Relaxed surfaces of AlCu6Si (P-6m2)

Miller indices refer to the conventional cell with roughly a = 5.1 Å, c = 4.1 Å. A slab's termination, or an adsorbate's site, needn't be the most stable one. Unless it was free, the lattice is the bulk crystal's, which may come from another functional.

A (10-10) slab (3 Al, 18 Cu and 3 Si atoms), relaxed in r2SCAN with the first 8 atoms held:
24
Lattice="4.1284 0 0 0 5.1477 0 0 0 26.0268" pbc="T T F"
Cu 2.064 1.294 11.528
Cu 2.064 3.853 11.528
Al 0 0 12.275
Cu 0 2.574 12.287
Cu 2.064 0 13.77
Si 2.064 2.574 13.761
Cu 0 1.297 14.499
Cu 0 3.851 14.499
Cu 2.064 1.267 7.233
Cu 2.064 3.881 7.233
Al 0 2.574 7.6
Cu 0 0 7.822
Si 2.064 0 9.335
Cu 2.064 2.574 9.365
Cu 0 1.289 10.02
Cu 0 3.859 10.02
Cu 2.064 1.275 16.01
Cu 2.064 3.873 16.01
Cu 0 0 16.641
Al 0 2.574 16.757
Si 2.064 0 18.307
Cu 2.064 2.574 18.314
Cu 0 1.252 18.829
Cu 0 3.895 18.829

A (10-10) slab (3 Al, 18 Cu and 3 Si atoms), relaxed in r2SCAN with the first 8 atoms held:
24
Lattice="4.1284 0 0 0 5.1477 0 0 0 26.0393" pbc="T T F"
Cu 2.064 0 11.537
Si 2.064 2.574 11.528
Cu 0 1.297 12.265
Cu 0 3.851 12.265
Cu 2.064 1.279 13.753
Cu 2.064 3.868 13.753
Cu 0 0 14.511
Al 0 2.574 14.5
Cu 2.064 2.574 7.176
Si 2.064 0 7.273
Cu 0 1.273 7.725
Cu 0 3.875 7.725
Cu 2.064 1.308 9.344
Cu 2.064 3.84 9.344
Al 0 0 9.978
Cu 0 2.574 10.048
Si 2.064 0 16.016
Cu 2.064 2.574 16.011
Cu 0 1.272 16.703
Cu 0 3.876 16.703
Cu 2.064 1.282 18.255
Cu 2.064 3.865 18.255
Cu 0 2.574 18.836
Al 0 0 18.961

A (0001) slab (3 Al, 18 Cu and 3 Si atoms), relaxed in r2SCAN with the first 8 atoms held:
24
Lattice="5.1477 0 0 -2.5738 4.458 0 0 0 24.4611" pbc="T T F"
Cu 1.297 0.749 11.198
Cu 3.851 0.749 11.198
Al 0 2.972 11.198
Cu 2.574 2.961 11.198
Cu 0 1.477 13.263
Si 2.574 1.486 13.263
Cu -1.294 3.719 13.263
Cu 1.294 3.719 13.263
Al 0 2.972 6.919
Cu 1.3 0.75 7.086
Cu 3.848 0.75 7.086
Cu 2.574 2.957 7.086
Cu 0 1.484 9.128
Si 2.574 1.486 9.127
Cu -1.288 3.716 9.128
Cu 1.288 3.716 9.128
Cu 1.298 0.75 15.324
Cu 3.849 0.75 15.324
Cu 2.574 2.959 15.324
Al 0 2.972 15.364
Cu 0 1.484 17.415
Si 2.574 1.486 17.392
Cu -1.288 3.716 17.415
Cu 1.288 3.716 17.415

A (20-21) slab (6 Al, 36 Cu and 6 Si atoms), relaxed in r2SCAN with the first 16 atoms held:
48
Lattice="5.1477 0 0 2.5738 9.3835 0 0 0 24.2864" pbc="T T F"
Cu 2.574 0.803 11.008
Al 5.148 0.809 10.998
Cu 3.87 5.503 10.993
Cu 6.425 5.503 10.993
Cu 1.294 2.98 11.321
Cu 3.853 2.98 11.321
Cu 2.574 7.666 11.332
Si 5.148 7.67 11.325
Cu 2.574 4.436 12.969
Al 5.148 4.442 12.959
Cu 3.87 9.136 12.954
Cu 6.425 9.136 12.954
Si 2.574 1.919 13.286
Cu 5.148 1.915 13.294
Cu 3.853 6.613 13.282
Cu 6.442 6.613 13.282
Al 2.573 2.993 7
Cu 5.146 2.829 7.114
Cu 3.859 7.662 7.169
Cu 6.433 7.66 7.17
Si 5.145 0.342 7.422
Cu 2.574 0.444 7.405
Cu 3.886 5.052 7.418
Cu 6.409 5.052 7.414
Cu 1.285 1.859 9.023
Cu 3.86 1.86 9.024
Al 2.573 6.518 8.978
Cu 5.147 6.529 9.039
Si 5.149 4.029 9.348
Cu 2.574 4.003 9.417
Cu 3.871 8.722 9.416
Cu 6.426 8.721 9.416
Cu 2.573 8.095 14.847
Cu 1.296 3.376 14.885
Cu 3.85 3.374 14.884
Al 5.148 8.082 14.939
Cu 5.149 5.573 15.241
Cu 1.288 0.886 15.254
Cu 3.862 0.885 15.255
Si 2.576 5.575 15.305
Cu 3.845 7.047 16.845
Cu 6.451 7.048 16.846
Cu 5.15 2.267 16.936
Al 2.574 2.366 17.007
Cu 1.273 4.486 17.091
Cu 3.88 4.484 17.091
Si 2.577 9.13 17.102
Cu 5.148 9.194 17.187

A (30-31) slab (8 Al, 48 Cu and 8 Si atoms), relaxed in r2SCAN with the first 24 atoms held:
64
Lattice="5.1477 0 0 2.5738 13.1632 0 0 0 24.6387" pbc="T T F"
Cu 1.277 2.628 10.564
Cu 3.87 2.628 10.564
Cu 2.574 4.817 10.578
Si 5.148 4.82 10.57
Cu 1.294 0.182 11.265
Cu 3.853 0.182 11.265
Cu 5.148 11.146 11.279
Al 2.574 11.15 11.269
Cu 1.277 6.513 11.962
Cu 3.87 6.513 11.962
Cu 2.574 8.702 11.976
Si 5.148 8.705 11.968
Cu 2.574 1.868 12.677
Al 5.148 1.871 12.667
Cu 1.294 4.067 12.663
Cu 3.853 4.067 12.663
Cu 3.87 10.397 13.361
Cu 6.425 10.397 13.361
Cu 2.574 12.586 13.374
Si 5.148 12.589 13.366
Cu 2.574 5.752 14.076
Al 5.148 5.756 14.065
Cu 3.853 7.951 14.061
Cu 6.442 7.951 14.061
Al 5.148 12.688 6.991
Cu 2.574 12.508 7.124
Cu 1.251 1.573 7.23
Cu 3.897 1.573 7.23
Si 2.574 10.142 7.792
Cu 5.148 10.254 7.774
Cu 3.866 8.084 7.854
Cu 6.429 8.084 7.854
Al 2.574 3.438 8.25
Cu 5.148 3.395 8.492
Cu 1.273 5.575 8.493
Cu 3.875 5.575 8.493
Si 5.148 0.93 9.206
Cu 3.865 11.903 9.166
Cu 6.431 11.903 9.166
Cu 2.574 0.931 9.266
Al 2.574 7.254 9.823
Cu 5.148 7.245 9.878
Cu 3.871 9.472 9.921
Cu 6.424 9.472 9.921
Cu 1.298 1.096 14.726
Cu 3.85 1.096 14.726
Si 2.574 3.321 14.827
Cu 5.148 3.323 14.767
Cu 2.574 9.662 15.341
Al 5.148 9.621 15.461
Cu 3.865 11.851 15.466
Cu 6.431 11.851 15.466
Cu 1.303 5.005 16.141
Cu 3.844 5.005 16.141
Si 2.574 7.142 16.244
Cu 5.148 7.142 16.218
Cu 1.272 2.507 16.756
Cu 3.876 2.507 16.756
Cu 5.148 0.305 16.919
Al 2.574 0.396 16.987
Cu 3.834 8.905 17.407
Cu 6.462 8.905 17.407
Si 2.574 11 17.446
Cu 5.148 11.05 17.529
